Relaxed surfaces of Zn2Si2As3P (C2)

Miller indices refer to the conventional cell with roughly a = 12.2 Å, b = 5.6 Å, c = 5.6 Å, beta = 116.9°. A slab's termination, or an adsorbate's site, needn't be the most stable one. Unless it was free, the lattice is the bulk crystal's, which may come from another functional.

A (11-1) slab (9 As, 3 P, 6 Si and 6 Zn atoms), relaxed in r2SCAN with the first 8 atoms held:
24
Lattice="6.6623 0 0 -2.0734 6.3622 0 0 0 23.8672" pbc="T T F"
P 1.69 2.413 10.892
Zn 1.6 0.048 10.967
Si 3.846 3.127 10.964
As 3.909 5.49 11.02
As 4.937 2.314 12.887
Zn 0.576 3.123 12.857
As 0.623 5.565 12.975
Si 2.854 6.318 12.968
P 3.91 5.658 6.711
As 1.441 2.361 6.978
Zn 3.632 3.468 7.426
Si 1.158 0.076 7.494
Zn 2.992 6.303 8.845
As 0.653 5.515 8.93
Si 0.59 3.147 9.029
As 5.023 2.376 9.067
P 3.972 5.582 14.797
Si -0.542 6.326 14.91
As 1.648 2.332 14.951
Zn 3.986 3.207 15.016
Zn 4.649 0.209 16.39
Si 0.091 3.271 16.396
As 0.376 5.538 16.927
As 4.857 2.451 17.267

A (001) slab (18 As, 6 P, 12 Si and 12 Zn atoms), relaxed in r2SCAN:
48
Lattice="5.5576 0 0 0 12.1103 0 0 0 28.7606" pbc="T T F"
As 1.031 11.673 7.142
Zn 0.298 1.69 8.037
As 4.692 10.161 7.959
As 1.447 3.91 8.167
Zn 3.118 6.006 8.168
Si 2.819 11.591 8.796
Si 5.383 5.551 8.893
P 1.307 7.23 9.344
P 3.968 1.373 9.395
Si 0.209 9.199 9.911
Si 2.742 3.153 10.082
As 1.578 10.929 10.687
As 4.202 4.836 10.805
Zn 5.528 0.66 11.146
Zn 2.729 6.742 11.227
As 4.335 8.557 11.765
As 1.451 2.48 11.939
Zn 2.86 10.34 12.625
Zn 0.01 4.289 12.717
As 4.257 0.135 13.185
As 1.451 6.175 13.238
Si 0.063 8.007 13.709
Si 2.864 1.94 13.78
P 1.304 9.806 14.321
P 4.082 3.745 14.44
Si 0.086 11.611 14.981
Si 2.842 5.544 15.051
As 4.23 7.376 15.522
As 1.478 1.306 15.576
Zn 2.789 9.262 16.044
Zn 0.082 3.211 16.136
As 4.229 11.071 16.821
As 1.557 4.994 16.995
Zn 5.507 6.809 17.533
Zn 2.749 0.78 17.615
As 1.423 8.714 17.956
As 4.357 2.622 18.073
Si 5.52 10.398 18.679
Si 2.988 4.352 18.849
P 1.189 0.068 19.366
P 4.086 6.321 19.417
Si 2.604 8 19.868
Si 0.04 1.959 19.964
Zn 0.34 7.545 20.592
As 4.226 9.641 20.594
Zn 3.077 11.861 20.723
As 1.913 3.389 20.802
As 3.81 1.878 21.618

A (11-1) slab (9 As, 3 P, 6 Si and 6 Zn atoms), relaxed in r2SCAN with the first 8 atoms held:
24
Lattice="6.6623 0 0 -2.0734 6.3622 0 0 0 23.8696" pbc="T T F"
As 0.593 5.497 10.922
Zn 2.894 6.305 10.892
As 5.014 2.386 11.011
Si 0.583 3.139 11.003
P 1.69 2.413 12.85
Zn 1.6 0.048 12.925
Si 3.846 3.127 12.922
As 3.909 5.49 12.977
As 4.848 2.358 6.632
As 0.576 5.713 6.97
Zn 0.226 3.318 7.448
Si 4.72 0.308 7.545
Zn 3.973 3.131 8.878
P 4.006 5.539 8.901
Si -0.509 6.304 8.975
As 1.662 2.301 9.088
As 4.952 2.318 14.834
Zn 0.638 3.021 14.915
Si 2.842 6.328 14.938
As 0.627 5.509 14.969
Si 1.286 0.311 16.393
Zn 3.515 3.382 16.464
P 3.891 5.721 16.821
As 1.442 2.397 17.234

A (101) slab (18 As, 6 P, 12 Si and 12 Zn atoms), relaxed in r2SCAN:
48
Lattice="5.5576 0 0 0 15.4215 0 0 0 23.7677" pbc="T T F"
As 1.53 15.345 6.624
As 1.663 4.015 6.779
P 1.303 11.678 6.894
As 1.518 7.944 6.967
Zn 0.458 2.004 7.374
Zn 0.281 5.851 7.508
Si 0.394 13.627 7.491
Si 0.353 9.829 7.622
Si 2.713 4.049 8.839
Zn 2.586 0.188 8.907
As 4.117 2.118 8.938
Zn 2.725 11.733 8.862
P 4.032 5.915 8.983
Si 2.779 7.78 8.964
As 4.103 9.746 9.013
As 4.185 13.684 9.009
As 1.379 3.986 10.829
P 1.232 0.204 10.876
Si 5.512 2.1 10.87
Zn 5.458 5.941 10.883
As 1.436 7.881 10.919
As 1.355 11.819 10.914
Si 5.534 13.733 10.963
Zn 5.507 9.826 11.069
Zn 2.729 0.236 12.699
As 4.214 2.181 12.848
Si 2.755 11.751 12.804
Zn 2.679 4.121 12.885
As 4.158 6.076 12.939
Si 2.734 7.961 12.897
P 4.01 9.858 12.892
As 4.133 13.664 12.854
As 1.324 0.315 14.755
Si 0.001 2.282 14.804
P 1.253 4.147 14.785
As 1.338 7.943 14.83
As 1.406 11.799 14.759
Si 5.492 6.013 14.928
Zn 5.365 9.874 14.861
Zn 5.504 13.75 14.906
Si 3.132 0.233 16.145
Zn 3.059 4.21 16.259
Si 3.173 11.857 16.277
Zn 3.237 8.058 16.394
As 4.297 2.117 16.801
P 4.082 13.806 16.874
As 4.442 6.047 16.989
As 4.309 10.138 17.143

A (30-1) slab (18 As, 6 P, 12 Si and 12 Zn atoms), relaxed in r2SCAN:
48
Lattice="5.5576 0 0 0 15.5224 0 0 0 23.6644" pbc="T T F"
As 4.184 9.974 6.61
As 4.325 13.69 6.804
As 4.136 1.955 6.937
P 4.002 5.954 6.85
Zn 5.274 4.107 7.409
Zn 5.186 7.876 7.388
Si 5.298 11.691 7.513
Si 5.352 0.102 7.575
Si 2.995 5.923 8.8
Zn 2.96 9.819 8.811
As 1.59 4 8.927
As 1.543 7.81 8.933
Zn 2.845 13.551 8.866
As 1.586 0.113 8.968
Si 2.92 2.078 8.962
P 1.423 11.677 8.991
As 4.279 5.924 10.815
As 4.31 13.553 10.849
Zn 0.045 0.109 10.921
P 4.19 2 10.854
Zn 0.086 3.886 10.876
Si 0.185 7.783 10.89
As 4.378 9.732 10.853
Si 0.177 11.672 10.897
Zn 2.824 9.64 12.743
As 1.599 0.016 12.812
Si 2.963 1.965 12.775
As 1.5 3.824 12.849
Zn 2.865 5.863 12.788
P 1.411 7.748 12.81
As 1.531 11.717 12.816
Si 2.955 13.599 12.767
As 4.322 1.939 14.732
As 4.369 5.748 14.737
Si 0.142 7.671 14.702
As 4.365 9.635 14.696
P 4.202 13.593 14.674
Zn 0.066 11.72 14.798
Si 0.217 3.826 14.864
Zn 0.182 15.452 14.853
Si 2.573 9.647 16.089
Si 2.519 13.58 16.152
Zn 2.408 1.872 16.276
Zn 2.496 5.642 16.255
As 1.357 7.793 16.728
P 1.223 3.795 16.814
As 1.546 11.581 16.86
As 1.405 15.297 17.055

A (210) slab (18 As, 6 P, 12 Si and 12 Zn atoms), relaxed in r2SCAN with the first 16 atoms held:
48
Lattice="5.5361 0 0 0.0704 15.5027 0 0 0 23.7513" pbc="T T F"
P 2.768 6.935 10.844
As 2.813 3.137 10.922
Si 4.114 5.105 10.922
Zn 4.11 8.884 10.912
As 2.723 10.89 10.92
Zn 4.229 12.816 10.853
Si 4.155 1.202 10.951
As 2.803 14.816 10.97
P 5.501 1.176 12.781
Zn 1.307 3.125 12.849
Zn 1.426 7.057 12.79
As 5.456 5.131 12.857
As 5.536 9.057 12.907
Si 1.422 10.946 12.888
As 0.08 12.881 12.859
Si 1.381 14.849 12.859
P 2.647 2.904 6.75
As 2.436 6.893 6.802
As 2.835 14.677 6.813
As 2.655 10.948 6.986
Zn 3.687 4.924 7.406
Zn 3.784 8.778 7.428
Si 3.678 1.207 7.514
Si 3.888 12.787 7.644
Zn 1.472 3.113 8.848
Si 1.491 6.952 8.915
P 0.108 12.732 8.948
Zn 1.414 14.684 8.926
As 5.473 1.168 8.993
As 5.543 5.082 9.006
As 0.088 8.875 8.978
Si 1.373 10.829 8.975
P 2.778 10.913 14.734
Zn 4.192 1.254 14.776
As 2.818 3.268 14.805
Si 4.146 5.238 14.824
As 2.815 7.156 14.81
As 2.736 14.849 14.788
Si 4.187 9.101 14.896
Zn 4.177 12.82 14.885
Si 0.99 3.282 16.161
Zn 0.927 7.205 16.324
Zn 1.001 11.045 16.3
Si 0.963 14.877 16.293
P 5.395 5.093 16.689
As 5.47 1.384 16.976
As 5.195 9.144 16.978
As 5.401 13.09 17.077
